Relaxed surfaces of Sc3NiC4 (Immm)

Miller indices refer to the conventional cell with roughly a = 3.5 Å, b = 4.4 Å, c = 11.9 Å. A slab's termination, or an adsorbate's site, needn't be the most stable one. Unless it was free, the lattice is the bulk crystal's, which may come from another functional.

A (001) slab (8 C, 2 Ni and 6 Sc atoms), relaxed in RPBE:
16
Lattice="3.474 0 0 0 4.4049 0 0 0 25.3856" pbc="T T F"
Sc 1.737 0 7.53
C 0 1.487 8.138
C 0 2.917 8.138
Ni 0 0 9.705
Sc 1.737 2.202 9.691
C 0 1.475 11.187
C 0 2.93 11.187
Sc 1.737 0 11.938
Sc 0 2.202 13.447
C 1.737 0.727 14.198
C 1.737 3.678 14.198
Sc 0 0 15.695
Ni 1.737 2.202 15.681
C 1.737 0.715 17.247
C 1.737 3.69 17.247
Sc 0 2.202 17.855

A (001) slab with O added as an adsorbate (32 C, 8 Ni, 1 O and 24 Sc atoms), relaxed in RPBE with the first 32 atoms held:
65
Lattice="6.9481 4.4049 0 -6.9481 4.4049 0 0 0 25.3856" pbc="T T F"
Sc -5.211 4.405 6.28
Sc -1.737 4.405 6.28
Sc 1.737 4.405 6.28
Sc 5.211 4.405 6.28
C 0 1.487 6.888
C -3.474 2.917 6.888
C 0 2.917 6.888
C 3.474 2.917 6.888
C -3.474 5.892 6.888
C 0 5.892 6.888
C 3.474 5.892 6.888
C 0 7.322 6.888
Sc -1.737 2.202 8.441
Sc 1.737 2.202 8.441
Sc -1.737 6.607 8.441
Sc 1.737 6.607 8.441
Ni 0 0 8.455
Ni -3.474 4.405 8.455
Ni 0 4.405 8.455
Ni 3.474 4.405 8.455
C 0 1.475 9.937
C -3.474 2.93 9.937
C 0 2.93 9.937
C 3.474 2.93 9.937
C -3.474 5.88 9.937
C 0 5.88 9.937
C 3.474 5.88 9.937
C 0 7.334 9.937
Sc -5.211 4.405 10.688
Sc -1.737 4.405 10.688
Sc 1.737 4.405 10.688
Sc 5.211 4.405 10.688
Sc 0.01 2.202 12.204
Sc 3.471 2.202 12.191
Sc 0.003 6.607 12.191
Sc 3.464 6.607 12.204
C -1.737 3.679 12.935
C 5.211 3.684 12.923
C -1.737 5.125 12.923
C 5.211 5.13 12.935
C -5.194 3.677 12.955
C 1.72 3.677 12.955
C -5.228 5.132 12.955
C 1.754 5.132 12.955
Ni -1.737 2.201 14.421
Sc -3.485 4.419 14.436
Sc 0.011 4.419 14.436
Sc 3.463 4.388 14.436
Ni -1.737 6.606 14.4
Sc 0.011 8.793 14.436
Ni 1.745 2.201 14.484
Ni 1.729 6.606 14.484
C 5.211 3.689 15.847
C -1.737 5.115 15.849
C -1.737 3.705 15.94
C 5.211 5.098 15.941
C -5.152 3.708 16.049
C 1.678 3.708 16.049
C -5.271 5.094 16.053
C 1.797 5.094 16.053
Sc 0.015 2.199 16.616
Sc 3.459 6.604 16.616
Sc -3.192 6.605 16.922
Sc -0.282 6.605 16.922
O -1.737 6.607 18.221

A (001) slab (32 C, 8 Ni and 24 Sc atoms), relaxed in RPBE with the first 32 atoms held:
64
Lattice="6.9481 4.4049 0 -6.9481 4.4049 0 0 0 25.3856" pbc="T T F"
Sc -5.211 4.405 6.28
Sc -1.737 4.405 6.28
Sc 1.737 4.405 6.28
Sc 5.211 4.405 6.28
C 0 1.487 6.888
C -3.474 2.917 6.888
C 0 2.917 6.888
C 3.474 2.917 6.888
C -3.474 5.892 6.888
C 0 5.892 6.888
C 3.474 5.892 6.888
C 0 7.322 6.888
Sc -1.737 2.202 8.441
Sc 1.737 2.202 8.441
Sc -1.737 6.607 8.441
Sc 1.737 6.607 8.441
Ni 0 0 8.455
Ni -3.474 4.405 8.455
Ni 0 4.405 8.455
Ni 3.474 4.405 8.455
C 0 1.475 9.937
C -3.474 2.93 9.937
C 0 2.93 9.937
C 3.474 2.93 9.937
C -3.474 5.88 9.937
C 0 5.88 9.937
C 3.474 5.88 9.937
C 0 7.334 9.937
Sc -5.211 4.405 10.688
Sc -1.737 4.405 10.688
Sc 1.737 4.405 10.688
Sc 5.211 4.405 10.688
Sc -3.474 2.202 12.197
Sc 0 2.202 12.197
Sc 3.474 2.202 12.197
Sc 0 6.607 12.197
C -5.21 3.677 12.948
C -1.737 3.677 12.949
C 1.736 3.677 12.948
C 5.211 3.678 12.949
C -5.212 5.132 12.948
C -1.737 5.132 12.949
C 1.738 5.132 12.948
C 5.211 5.132 12.949
Sc 0 0 14.443
Ni -1.737 2.202 14.431
Ni 1.738 2.202 14.431
Sc -3.474 4.405 14.444
Sc 0 4.405 14.444
Sc 3.474 4.404 14.443
Ni -1.737 6.607 14.431
Ni 1.736 6.607 14.431
C -5.21 3.69 15.995
C -1.737 3.69 15.996
C 1.735 3.69 15.995
C 5.211 3.69 15.995
C -5.213 5.12 15.995
C -1.737 5.12 15.995
C 1.739 5.12 15.995
C 5.211 5.12 15.996
Sc -3.474 2.202 16.606
Sc 0 2.202 16.606
Sc 3.474 2.202 16.606
Sc 0 6.607 16.606
